Relaxed point defects in HfZrO4 (P-4m2)

Each is one defect in a periodic cell, named by the atoms that it adds and removes. Nearby atoms may have rearranged, and its site needn't be the most stable one. Unless it was free, the lattice is the bulk crystal's, which may come from another functional.

Fe in place of one Hf atom (FeHf9O40Zr10, charge -3, atomic moments summing to 3 μB), loosely relaxed in r2SCAN:
60
Lattice="3.5889 7.1778 -5.2154 3.5889 7.1778 5.2154 7.1778 -3.5889 -5.2154" pbc="T T T"
Zr 9.086 1.824 -7.78
Zr 8.952 5.377 -7.833
O 7.144 5.202 -6.773
O 10.695 5.409 -6.688
O 8.993 0.124 -6.152
O 9.038 3.542 -6.231
O 8.855 7.145 -6.218
Hf 7.173 3.495 -5.278
Hf 7.206 -0.101 -5.191
Hf 10.694 7.16 -5.194
Hf 7.159 7.095 -5.089
O 7.38 8.955 -4.317
O 10.562 8.977 -4.314
O 7.224 1.692 -4.228
O 7.247 5.292 -4.191
O 10.727 5.324 -4.146
O 7.16 -1.695 -4.006
O 3.609 5.275 -3.993
O 8.911 3.49 -3.718
O 5.214 0.022 -3.617
O 5.553 3.558 -3.621
O 9.005 7.098 -3.588
O 5.625 7.171 -3.571
O 12.361 7.228 -3.605
O 12.32 10.76 -3.567
Zr 8.943 1.73 -2.627
Zr 5.379 1.789 -2.612
Zr 8.991 5.24 -2.605
Zr 5.411 5.377 -2.616
Zr 5.275 8.926 -2.568
Zr 8.973 8.96 -2.619
O 7.156 1.485 -1.665
O 3.606 2.108 -1.668
O 7.145 8.847 -1.661
O 10.798 9.103 -1.658
O 7.213 5.569 -1.554
O 3.668 5.362 -1.468
O 10.79 5.572 -1.541
O 7.163 12.433 -1.533
O 2.003 0.077 -1.125
O 8.759 3.504 -1.122
O 5.502 3.62 -1.005
O 5.32 7.231 -1.017
Fe 10.752 3.634 -0.936
O 9.033 7.332 -0.935
O 8.912 10.637 -0.944
O 5.372 10.667 -0.947
Hf 7.184 7.265 -0.063
Hf 3.666 3.595 0.016
Hf 3.59 7.168 0.036
Hf 7.153 10.875 0.023
Hf 7.198 3.655 0.127
O 7.119 5.459 1.023
O 7.131 9.073 0.981
O 3.64 5.425 1.071
O 5.46 7.248 1.492
O 1.993 3.528 1.61
O 5.356 3.654 1.626
Zr 5.374 5.498 2.6
Zr 5.404 9.005 2.587

Fe in place of one Hf atom (FeHf9O40Zr10, charge +3, atomic moments summing to 1 μB), loosely relaxed in r2SCAN:
60
Lattice="3.5889 7.1778 -5.2154 3.5889 7.1778 5.2154 7.1778 -3.5889 -5.2154" pbc="T T T"
O 10.424 4.329 -9.55
O 9.292 3.809 -8.781
Zr 9.017 1.765 -7.785
Zr 8.885 5.544 -7.589
O 10.777 5.282 -6.812
O 7.087 5.604 -6.617
O 12.535 7.192 -6.274
O 8.87 3.642 -6.238
O 9.025 7.229 -6.232
Hf 7.164 0.156 -5.351
Hf 10.746 3.594 -5.235
Hf 10.814 7.269 -5.205
Hf 7.163 3.685 -5.137
Hf 7.126 7.252 -5.102
O 3.534 5.439 -4.384
O 7.148 1.908 -4.172
O 10.79 5.455 -4.207
O 11.007 9.058 -4.158
O 7.266 5.402 -4.082
O 7.194 9.091 -4.112
O 8.599 -0.176 -3.737
O 5.615 -0.083 -3.695
O 5.269 3.681 -3.67
O 8.994 7.281 -3.702
O 9.075 3.612 -3.603
O 5.683 7.204 -3.533
Zr 8.902 1.719 -2.703
Zr 9.053 5.485 -2.66
Zr 5.363 1.806 -2.631
Zr 8.955 9.03 -2.575
Zr 5.526 5.44 -2.534
Zr 5.438 8.958 -2.516
O 3.652 5.581 -1.66
O 7.174 12.402 -1.656
O 10.78 8.873 -1.558
O 3.512 1.65 -1.5
O 7.167 1.895 -1.546
O 10.785 5.669 -1.545
O 7.196 9.114 -1.506
O 7.296 5.222 -1.442
O 5.333 3.569 -1.078
O 1.887 3.73 -1.089
O 8.883 7.251 -1.07
O 9.055 10.767 -1.058
O 9.122 3.373 -1.015
O 1.527 -0.071 -0.914
O 5.488 7.155 -0.93
Fe 7.081 13.837 -0.345
Hf 3.601 3.567 -0.033
Hf 7.083 3.6 -0.016
Hf 7.212 10.648 -0.031
Hf 7.234 7.093 0.089
O 3.477 5.305 0.965
O 7.294 8.874 1.071
O 7.242 5.358 1.179
O 5.486 3.599 1.478
O 5.567 10.761 1.535
O 5.308 7.165 1.628
Zr 5.406 5.372 2.605
Zr 5.34 9.002 2.61

Ca in place of one Hf atom (CaHf9O40Zr10), loosely relaxed in r2SCAN:
60
Lattice="3.5889 7.1778 -5.2154 3.5889 7.1778 5.2154 7.1778 -3.5889 -5.2154" pbc="T T T"
Zr 9.054 1.764 -7.819
Zr 8.841 5.361 -7.745
O 10.735 5.309 -7.02
O 7.22 1.843 -6.728
O 7.085 5.235 -6.739
O 8.965 3.618 -6.23
O 8.883 7.082 -6.211
O 7.199 -1.707 -5.398
Hf 7.233 0.312 -5.257
Hf 10.747 3.57 -5.21
Hf 7.168 3.675 -5.202
Hf 10.721 7.203 -5.164
Hf 7.117 7.272 -5.163
O 7.21 5.445 -4.167
O 10.673 5.372 -4.247
O 10.781 9.001 -4.155
O 7.205 1.927 -4.092
O 7.166 9.051 -4.134
O 3.571 5.128 -3.967
O 5.61 -0.061 -3.654
O 8.986 3.594 -3.697
O 5.399 7.216 -3.656
O 12.544 10.794 -3.651
O 8.706 -0.07 -3.623
O 5.501 3.586 -3.568
O 12.435 7.114 -3.601
O 8.987 7.231 -3.633
O 8.989 10.802 -3.611
Zr 8.88 5.366 -2.673
Zr 5.464 1.749 -2.602
Zr 8.922 1.808 -2.595
Zr 5.362 5.405 -2.597
Zr 9.01 8.996 -2.566
Zr 5.457 8.977 -2.526
O 10.782 5.456 -1.662
O 7.174 5.557 -1.551
O 7.157 1.596 -1.502
O 3.67 1.889 -1.507
O 3.643 5.468 -1.468
O 7.211 8.961 -1.505
O 7.135 12.37 -1.545
O 1.94 0.022 -1.18
O 8.783 3.565 -1.203
O 1.879 3.71 -1.013
O 5.473 3.65 -0.977
O 5.39 7.266 -0.995
O 9.007 7.294 -1.025
O 5.36 10.622 -0.94
O 8.949 10.679 -0.931
Hf 7.209 7.168 -0.069
Hf 3.68 3.617 -0.012
Hf 7.152 10.697 0.033
Ca 7.153 14.09 -0.01
Hf 7.246 3.632 0.084
O 3.507 5.35 1.076
O 7.208 5.451 1.063
O 7.21 8.908 1.112
O 5.293 7.164 1.518
Zr 5.311 5.417 2.632
Zr 5.53 8.902 2.598

Ca in place of one Hf atom (CaHf23O96Zr24, charge -2), relaxed in r2SCAN:
144
Lattice="0 -7.1778 -10.4308 7.1778 10.7667 0 7.1778 -10.7667 0" pbc="T T T"
Hf 7.177 -10.814 -10.41
Hf 3.589 -7.174 -10.415
Hf 7.177 -7.174 -10.422
Hf 10.766 -7.175 -10.414
Hf 7.178 -3.541 -10.388
O 7.178 -12.629 -9.412
O 3.686 -8.965 -9.447
O 7.179 -9.001 -9.449
O 10.661 -8.967 -9.45
O 3.69 -5.388 -9.442
O 7.177 -5.359 -9.434
O 10.672 -5.389 -9.439
O 3.588 -1.797 -9.434
O 10.77 -1.798 -9.434
O 7.178 -1.725 -9.392
O 7.178 -16.01 -9.248
O 7.178 1.648 -9.245
O 5.416 -10.796 -8.863
O 8.942 -10.798 -8.864
O 1.924 -7.179 -8.837
O 5.47 -7.176 -8.837
O 8.885 -7.175 -8.837
O 12.431 -7.18 -8.836
O 1.926 -3.606 -8.832
O 5.419 -3.56 -8.837
O 8.935 -3.56 -8.836
O 12.433 -3.607 -8.833
O 5.244 0.014 -8.83
O 9.111 0.015 -8.828
Zr 5.375 -12.584 -7.833
Zr 8.982 -12.583 -7.832
Zr 5.384 -8.987 -7.843
Zr 8.972 -8.987 -7.844
Zr 1.762 -5.394 -7.812
Zr 5.384 -5.373 -7.827
Zr 8.972 -5.373 -7.826
Zr 12.596 -5.395 -7.812
Zr 5.379 -1.768 -7.819
Zr 8.978 -1.769 -7.819
Zr 5.419 1.802 -7.813
Zr 8.936 1.804 -7.813
O 7.179 -12.568 -6.798
O 3.594 -8.98 -6.8
O 7.176 -8.984 -6.8
O 10.759 -8.981 -6.8
O 3.594 -5.378 -6.793
O 7.178 -5.366 -6.788
O 10.764 -5.381 -6.793
O 3.588 -1.795 -6.783
O 7.178 -1.792 -6.784
O 10.769 -1.798 -6.783
O 7.178 1.834 -6.706
O 7.18 5.335 -6.707
O 5.381 -10.773 -6.259
O 8.976 -10.773 -6.258
O 5.385 -7.179 -6.219
O 8.969 -7.181 -6.219
O 1.781 -3.598 -6.21
O 5.377 -3.586 -6.211
O 8.978 -3.587 -6.212
O 12.575 -3.597 -6.21
O 5.398 0.006 -6.212
O 8.96 0.002 -6.212
O 5.379 3.581 -6.201
O 8.978 3.587 -6.201
Hf 7.179 -10.771 -5.24
Hf 3.599 -7.183 -5.213
Hf 7.178 -7.192 -5.214
Hf 10.757 -7.183 -5.214
Hf 3.583 -3.596 -5.207
Hf 7.177 -3.604 -5.222
Hf 10.772 -3.596 -5.208
Hf 3.579 0.002 -5.238
Hf 7.179 0.001 -5.182
Hf 10.779 0.002 -5.238
Hf 7.178 3.595 -5.187
Hf 7.178 7.177 -5.183
O 7.18 -12.56 -4.213
O 7.174 -8.981 -4.223
O 3.589 -5.39 -4.214
O 7.177 -5.397 -4.213
O 10.768 -5.391 -4.214
O 3.598 -1.782 -4.216
O 7.178 -1.808 -4.209
O 10.758 -1.783 -4.215
O 3.599 1.779 -4.215
O 7.177 1.793 -4.168
O 10.755 1.779 -4.215
O 7.179 5.395 -4.162
O 1.771 -0.003 -3.714
O 12.583 -0.002 -3.715
O 5.372 -7.189 -3.636
O 8.98 -7.192 -3.635
O 1.811 -3.587 -3.629
O 5.388 -3.599 -3.643
O 8.97 -3.6 -3.642
O 12.547 -3.586 -3.629
O 5.399 -0.004 -3.628
O 8.955 -0.004 -3.629
O 5.395 3.59 -3.626
O 8.96 3.59 -3.626
Zr 5.373 -9.009 -2.604
Zr 8.981 -9.011 -2.602
Zr 5.385 -5.398 -2.601
Zr 8.971 -5.399 -2.602
Zr 1.804 -1.761 -2.601
Zr 5.389 -1.809 -2.606
Zr 8.965 -1.81 -2.608
Zr 12.55 -1.758 -2.6
Zr 5.396 1.796 -2.598
Zr 8.96 1.796 -2.597
Zr 5.391 5.391 -2.586
Zr 8.964 5.391 -2.585
O 7.177 -8.888 -1.597
O 3.59 -5.393 -1.58
O 7.178 -5.406 -1.592
O 10.765 -5.394 -1.582
O 3.612 -1.94 -1.599
O 10.743 -1.937 -1.598
O 7.177 -1.77 -1.577
O 7.177 1.752 -1.553
O 3.611 1.914 -1.594
O 10.744 1.917 -1.593
O 7.177 5.385 -1.559
O 7.178 8.873 -1.593
O 1.971 -0.008 -1.169
O 12.383 -0.009 -1.169
O 5.383 -7.153 -0.984
O 8.973 -7.157 -0.985
O 5.417 -3.636 -1.006
O 8.938 -3.636 -1.007
O 5.357 -0.008 -1.01
O 8.998 -0.007 -1.01
O 5.417 3.618 -0.988
O 8.939 3.619 -0.987
O 5.383 7.137 -0.98
O 8.971 7.134 -0.977
Hf 7.177 -7.225 -0.018
Hf 3.6 -3.587 -0.006
Hf 10.753 -3.589 -0.007
Ca -0.001 -0.004 -0.006
Hf 3.594 3.588 -0.003
Hf 10.762 3.585 -0.003
Hf 7.177 7.217 -0.014
